Relaxed surfaces of BaSr2Ag4 (Immm)

Miller indices refer to the conventional cell with roughly a = 4.5 Å, b = 4.8 Å, c = 20.7 Å. A slab's termination, or an adsorbate's site, needn't be the most stable one. Unless it was free, the lattice is the bulk crystal's, which may come from another functional.

A (001) slab (4 Ag, 1 Ba and 2 Sr atoms), relaxed in RPBE:
7
Lattice="4.5285 0 0 0 4.8917 0 0 0 23.6512" pbc="T T F"
Sr 2.264 0 7.959
Ag 0 2.446 8.799
Ag 0 0 10.377
Ba 2.264 2.446 11.826
Ag 0 0 13.274
Ag 0 2.446 14.852
Sr 2.264 0 15.692

A (001) slab with H added as an adsorbate (8 Ag, 2 Ba, 1 H and 4 Sr atoms), relaxed in RPBE with the first 8 atoms held:
15
Lattice="4.5285 4.8917 0 -4.5285 4.8917 0 0 0 23.6512" pbc="T T F"
Sr -2.264 4.892 6.709
Sr 2.264 4.892 6.709
Ag 0 2.446 7.549
Ag 0 7.338 7.549
Ag 0 0 9.127
Ag 0 4.892 9.127
Ba -2.264 2.446 10.576
Ba 2.264 2.446 10.576
Ag -4.527 4.892 12.053
Ag 0.001 4.892 12.053
Ag 0.486 2.446 13.572
Ag -0.485 7.338 13.57
Sr -2.264 4.45 14.525
Sr 2.265 5.334 14.525
H 2.261 7.338 15.823

A (001) slab with H added as an adsorbate (8 Ag, 2 Ba, 1 H and 4 Sr atoms), relaxed in RPBE with the first 8 atoms held:
15
Lattice="4.5285 4.8917 0 -4.5285 4.8917 0 0 0 23.6512" pbc="T T F"
Sr -2.264 4.892 6.709
Sr 2.264 4.892 6.709
Ag 0 2.446 7.549
Ag 0 7.338 7.549
Ag 0 0 9.127
Ag 0 4.892 9.127
Ba -2.264 2.446 10.576
Ba 2.264 2.446 10.576
Ag 0.013 0.039 12.025
Ag 0.013 4.853 12.025
Ag -0.192 7.338 13.569
Ag 0.171 2.446 13.684
Sr -2.224 4.643 14.44
Sr 2.304 5.141 14.44
H -1.133 2.446 15.173

A (001) slab with H added as an adsorbate (8 Ag, 2 Ba, 1 H and 4 Sr atoms), relaxed in RPBE with the first 8 atoms held:
15
Lattice="4.5285 4.8917 0 -4.5285 4.8917 0 0 0 23.6512" pbc="T T F"
Sr -2.264 4.892 6.709
Sr 2.264 4.892 6.709
Ag 0 2.446 7.549
Ag 0 7.338 7.549
Ag 0 0 9.127
Ag 0 4.892 9.127
Ba -2.264 2.446 10.576
Ba 2.264 2.446 10.576
Ag 0 0 11.989
Ag 0 4.892 11.989
Ag -0.16 2.446 13.589
Ag 0.16 7.338 13.589
H -2.264 2.446 13.714
Sr 2.264 4.81 14.41
Sr -2.264 4.973 14.41

A (001) slab with H added as an adsorbate (8 Ag, 2 Ba, 1 H and 4 Sr atoms), relaxed in RPBE with the first 8 atoms held:
15
Lattice="4.5285 4.8917 0 -4.5285 4.8917 0 0 0 23.6512" pbc="T T F"
Sr -2.264 4.892 6.709
Sr 2.264 4.892 6.709
Ag 0 2.446 7.549
Ag 0 7.338 7.549
Ag 0 0 9.127
Ag 0 4.892 9.127
Ba -2.264 2.446 10.576
Ba 2.264 2.446 10.576
Ag 0 0.066 12.027
Ag 0 4.826 12.027
Ag 0 7.338 13.575
Ag 0 2.446 13.694
Sr -2.264 4.892 14.466
Sr 2.264 4.892 14.466
H 0 2.446 15.483

A (001) slab (8 Ag, 2 Ba and 4 Sr atoms), relaxed in RPBE with the first 8 atoms held:
14
Lattice="4.5285 4.8917 0 -4.5285 4.8917 0 0 0 23.6512" pbc="T T F"
Sr -2.264 4.892 6.709
Sr 2.264 4.892 6.709
Ag 0 2.446 7.549
Ag 0 7.338 7.549
Ag 0 0 9.127
Ag 0 4.892 9.127
Ba -2.264 2.446 10.576
Ba 2.264 2.446 10.576
Ag -4.527 4.892 12.02
Ag 0.001 4.892 12.02
Ag 0.006 2.446 13.598
Ag -0.006 7.338 13.596
Sr -2.264 4.892 14.45
Sr 2.265 4.892 14.45

A (001) slab with Cl added as an adsorbate (8 Ag, 2 Ba, 1 Cl and 4 Sr atoms), relaxed in RPBE with the first 8 atoms held:
15
Lattice="4.5285 4.8917 0 -4.5285 4.8917 0 0 0 23.6512" pbc="T T F"
Sr -2.264 4.892 6.709
Sr 2.264 4.892 6.709
Ag 0 2.446 7.549
Ag 0 7.338 7.549
Ag 0 0 9.127
Ag 0 4.892 9.127
Ba -2.264 2.446 10.576
Ba 2.264 2.446 10.576
Ag 0 0 12.009
Ag 0 4.892 12.02
Ag 0 2.496 13.492
Ag 0 7.287 13.491
Sr -2.424 4.892 14.6
Sr 2.424 4.892 14.6
Cl 0 0 16.564

A (001) slab with Cl added as an adsorbate (8 Ag, 2 Ba, 1 Cl and 4 Sr atoms), relaxed in RPBE with the first 8 atoms held:
15
Lattice="4.5285 4.8917 0 -4.5285 4.8917 0 0 0 23.6512" pbc="T T F"
Sr -2.264 4.892 6.709
Sr 2.264 4.892 6.709
Ag 0 2.446 7.549
Ag 0 7.338 7.549
Ag 0 0 9.127
Ag 0 4.892 9.127
Ba -2.264 2.446 10.576
Ba 2.264 2.446 10.576
Ag 0 4.971 12.039
Ag 0 9.704 12.039
Ag 0 2.446 13.265
Ag 0 7.338 13.679
Sr -2.264 4.892 14.617
Sr 2.264 4.892 14.617
Cl 0 2.446 16.175

A (001) slab (4 Ag, 1 Ba and 2 Sr atoms), relaxed in r2SCAN:
7
Lattice="4.4285 0 0 0 4.749 0 0 0 23.4423" pbc="T T F"
Sr 2.214 0 7.91
Ag 0 2.375 8.819
Ag 0 0 10.31
Ba 2.214 2.375 11.721
Ag 0 0 13.132
Ag 0 2.375 14.624
Sr 2.214 0 15.532

A (001) slab with H added as an adsorbate (8 Ag, 2 Ba, 1 H and 4 Sr atoms), relaxed in r2SCAN with the first 8 atoms held:
15
Lattice="4.4285 4.749 0 -4.4285 4.749 0 0 0 23.4423" pbc="T T F"
Sr -2.214 4.749 6.66
Sr 2.214 4.749 6.66
Ag 0 2.375 7.569
Ag 0 7.124 7.569
Ag 0 0 9.06
Ag 0 4.749 9.06
Ba -2.214 2.375 10.471
Ba 2.214 2.375 10.471
Ag 0.007 0.039 11.883
Ag 0.007 4.71 11.883
Ag -0.181 7.124 13.34
Ag 0.145 2.375 13.473
Sr -2.195 4.536 14.265
Sr 2.234 4.962 14.265
H -1.061 2.375 14.988

A (001) slab with H added as an adsorbate (8 Ag, 2 Ba, 1 H and 4 Sr atoms), relaxed in r2SCAN with the first 8 atoms held:
15
Lattice="4.4285 4.749 0 -4.4285 4.749 0 0 0 23.4423" pbc="T T F"
Sr -2.214 4.749 6.66
Sr 2.214 4.749 6.66
Ag 0 2.375 7.569
Ag 0 7.124 7.569
Ag 0 0 9.06
Ag 0 4.749 9.06
Ba -2.214 2.375 10.471
Ba 2.214 2.375 10.471
Ag 0.001 4.747 11.9
Ag -0.001 9.496 11.9
Ag -0.402 2.372 13.332
Ag 0.402 7.121 13.332
Sr 2.214 4.364 14.338
Sr -2.214 5.126 14.336
H -2.214 7.118 15.624

A (001) slab with H added as an adsorbate (8 Ag, 2 Ba, 1 H and 4 Sr atoms), relaxed in r2SCAN with the first 8 atoms held:
15
Lattice="4.4285 4.749 0 -4.4285 4.749 0 0 0 23.4423" pbc="T T F"
Sr -2.214 4.749 6.66
Sr 2.214 4.749 6.66
Ag 0 2.375 7.569
Ag 0 7.124 7.569
Ag 0 0 9.06
Ag 0 4.749 9.06
Ba -2.214 2.375 10.471
Ba 2.214 2.375 10.471
Ag 0 0 11.85
Ag 0 4.749 11.85
H -2.214 2.375 13.403
Ag -0.158 2.375 13.371
Ag 0.158 7.124 13.371
Sr 2.214 4.671 14.248
Sr -2.214 4.827 14.248

A (001) slab with H added as an adsorbate (8 Ag, 2 Ba, 1 H and 4 Sr atoms), relaxed in r2SCAN with the first 8 atoms held:
15
Lattice="4.4285 4.749 0 -4.4285 4.749 0 0 0 23.4423" pbc="T T F"
Sr -2.214 4.749 6.66
Sr 2.214 4.749 6.66
Ag 0 2.375 7.569
Ag 0 7.124 7.569
Ag 0 0 9.06
Ag 0 4.749 9.06
Ba -2.214 2.375 10.471
Ba 2.214 2.375 10.471
Ag 0 0.051 11.892
Ag 0 4.698 11.892
Ag 0 7.124 13.358
Ag 0 2.375 13.479
Sr -2.214 4.749 14.311
Sr 2.214 4.749 14.311
H 0 2.375 15.264

A (001) slab with Cl added as an adsorbate (8 Ag, 2 Ba, 1 Cl and 4 Sr atoms), relaxed in r2SCAN with the first 8 atoms held:
15
Lattice="4.4285 4.749 0 -4.4285 4.749 0 0 0 23.4423" pbc="T T F"
Sr -2.214 4.749 6.66
Sr 2.214 4.749 6.66
Ag 0 2.375 7.569
Ag 0 7.124 7.569
Ag 0 0 9.06
Ag 0 4.749 9.06
Ba -2.214 2.375 10.471
Ba 2.214 2.375 10.471
Ag 0 0 11.861
Ag 0 4.749 11.875
Ag 0 2.408 13.283
Ag 0 7.09 13.283
Sr -2.348 4.749 14.404
Sr 2.348 4.749 14.404
Cl 0 0 16.327

A (001) slab with Cl added as an adsorbate (8 Ag, 2 Ba, 1 Cl and 4 Sr atoms), relaxed in r2SCAN with the first 8 atoms held:
15
Lattice="4.4285 4.749 0 -4.4285 4.749 0 0 0 23.4423" pbc="T T F"
Sr -2.214 4.749 6.66
Sr 2.214 4.749 6.66
Ag 0 2.375 7.569
Ag 0 7.124 7.569
Ag 0 0 9.06
Ag 0 4.749 9.06
Ba -2.214 2.375 10.471
Ba 2.214 2.375 10.471
Ag 0 4.823 11.896
Ag 0 9.424 11.896
Ag 0 2.375 13.097
Ag 0 7.124 13.472
Sr -2.214 4.749 14.428
Sr 2.214 4.749 14.428
Cl 0 2.375 15.903

A (001) slab with S added as an adsorbate (8 Ag, 2 Ba, 1 S and 4 Sr atoms), relaxed in r2SCAN with the first 8 atoms held:
15
Lattice="4.4285 4.749 0 -4.4285 4.749 0 0 0 23.4423" pbc="T T F"
Sr -2.214 4.749 6.66
Sr 2.214 4.749 6.66
Ag 0 2.375 7.569
Ag 0 7.124 7.569
Ag 0 0 9.06
Ag 0 4.749 9.06
Ba -2.214 2.375 10.471
Ba 2.214 2.375 10.471
Ag -0.027 4.788 11.892
Ag -0.027 9.459 11.892
Ag 0.119 2.375 13.207
Ag -0.323 7.124 13.403
Sr -2.369 4.589 14.56
Sr 2.059 4.909 14.56
S -0.736 2.375 15.564

A (001) slab with S added as an adsorbate (8 Ag, 2 Ba, 1 S and 4 Sr atoms), relaxed in r2SCAN with the first 8 atoms held:
15
Lattice="4.4285 4.749 0 -4.4285 4.749 0 0 0 23.4423" pbc="T T F"
Sr -2.214 4.749 6.66
Sr 2.214 4.749 6.66
Ag 0 2.375 7.569
Ag 0 7.124 7.569
Ag 0 0 9.06
Ag 0 4.749 9.06
Ba -2.214 2.375 10.471
Ba 2.214 2.375 10.471
Ag 0 4.816 11.896
Ag 0 9.431 11.896
Ag 0 2.375 13.11
Ag 0 7.124 13.452
Sr -2.214 4.749 14.639
Sr 2.214 4.749 14.639
S 0 2.375 15.57

A (001) slab (8 Ag, 2 Ba and 4 Sr atoms), relaxed in r2SCAN with the first 8 atoms held:
14
Lattice="4.4285 4.749 0 -4.4285 4.749 0 0 0 23.4423" pbc="T T F"
Sr -2.214 4.749 6.66
Sr 2.214 4.749 6.66
Ag 0 2.375 7.569
Ag 0 7.124 7.569
Ag 0 0 9.06
Ag 0 4.749 9.06
Ba -2.214 2.375 10.471
Ba 2.214 2.375 10.471
Ag 4.422 4.747 11.875
Ag -0.007 4.751 11.875
Ag 0.004 2.375 13.362
Ag -0.025 7.124 13.376
Sr -2.231 4.735 14.276
Sr 2.198 4.763 14.276

A (001) slab (8 Ag, 2 Ba and 4 Sr atoms), relaxed in r2SCAN:
14
Lattice="4.4285 0 0 0 4.749 0 0 0 33.7363" pbc="T T F"
Sr 2.214 0 7.918
Ag 0 2.375 8.832
Ag 0 0 10.321
Ba 2.214 2.375 11.733
Ag 0 0 13.14
Ag 0 2.375 14.701
Sr 2.214 0 15.548
Sr 0 2.375 18.189
Ag 2.214 0 19.035
Ag 2.214 2.375 20.597
Ba 0 0 22.003
Ag 2.214 2.375 23.415
Ag 2.214 0 24.904
Sr 0 2.375 25.818

A (112) slab (16 Ag, 4 Ba and 8 Sr atoms), relaxed in r2SCAN:
28
Lattice="6.4935 0 0 -0.2265 10.7915 0 0 0 26.3757" pbc="T T F"
Ag 1.478 3.351 8.14
Sr 4.738 4.129 8.221
Ag 3.064 9.421 8.335
Ba 0.042 0.016 8.587
Ag 3.257 1.33 8.95
Sr 1.508 6.614 8.999
Ag 4.757 7.387 9.222
Ag 5.031 2.343 10.941
Ag 0.007 8.482 11.181
Sr 1.777 3.142 11.281
Ba 3.253 9.809 11.638
Ag 0.247 0.36 12.034
Sr 4.99 5.692 12.056
Ag 1.742 6.519 12.288
Ag 1.958 1.357 14.088
Sr 5.203 2.183 14.32
Ag 3.453 7.515 14.342
Ba 0.22 8.857 14.737
Sr 1.922 4.734 15.095
Ag 3.466 10.185 15.195
Ag 5.162 5.532 15.434
Ag 5.437 0.488 17.154
Sr 2.192 1.261 17.377
Ag 0.443 6.545 17.425
Ba 3.658 7.859 17.788
Ag 0.41 9.246 18.04
Sr 5.455 3.746 18.155
Ag 2.222 4.524 18.236

A (107) slab (20 Ag, 5 Ba and 10 Sr atoms), relaxed in r2SCAN:
35
Lattice="4.749 0 0 -2.3745 18.6067 0 0 0 28.0972" pbc="T T F"
Ag 0 11.508 8.351
Sr 2.375 9.293 8.497
Ag 2.375 17.557 9.222
Ag 2.375 12.483 9.324
Ba 0 15.056 9.267
Sr 0 2.107 9.837
Ag 0 8.063 10.435
Ag 0 18.516 10.398
Sr 2.375 5.669 10.778
Ag 2.375 14.035 11.626
Ag 2.375 8.822 11.724
Ba 0 11.412 11.727
Sr 2.375 17.194 12.353
Ag 0 4.211 12.625
Ag 0 14.857 12.902
Sr 2.375 1.932 13.202
Ag 2.375 5.102 13.967
Ba 0 7.701 14.049
Ag 2.375 10.3 14.131
Sr 2.375 13.47 14.895
Ag 0 0.545 15.195
Ag 0 11.191 15.472
Sr 0 16.814 15.744
Ba 0 3.99 16.371
Ag 2.375 6.58 16.373
Ag 2.375 1.367 16.472
Sr 2.375 9.733 17.319
Ag 0 7.339 17.662
Ag 2.375 15.493 17.7
Sr 0 13.295 18.26
Ba 0 0.347 18.83
Ag 2.375 2.919 18.773
Ag 0 16.452 18.875
Sr 2.375 6.109 19.6
Ag 0 3.894 19.746

A (105) slab (16 Ag, 4 Ba and 8 Sr atoms), relaxed in r2SCAN:
28
Lattice="4.749 0 0 -2.3745 15.1175 0 0 0 26.1803" pbc="T T F"
Ag 0 4.632 8.252
Ag 0 13.686 8.281
Sr 0 7.838 8.386
Ba 2.375 2.18 8.673
Sr 2.375 11.477 8.762
Ag 2.375 14.779 9.099
Ag 2.375 5.762 9.272
Ag 0 10.401 10.802
Ag 0 1.52 11.157
Sr 0 4.755 11.401
Ba 0 14.043 11.646
Sr 2.375 8.218 11.723
Ag 2.375 11.481 12.009
Ag 2.375 2.524 12.287
Ag 0 7.153 13.893
Ag 2.375 13.314 14.171
Sr 0 1.459 14.457
Ba 0 10.751 14.534
Sr 2.375 4.923 14.779
Ag 2.375 8.157 15.023
Ag 0 14.394 15.378
Ag 0 3.915 16.908
Ag 2.375 10.015 17.082
Sr 2.375 13.317 17.419
Ba 0 7.497 17.507
Sr 2.375 1.839 17.794
Ag 2.375 5.045 17.928
Ag 0 11.109 17.9
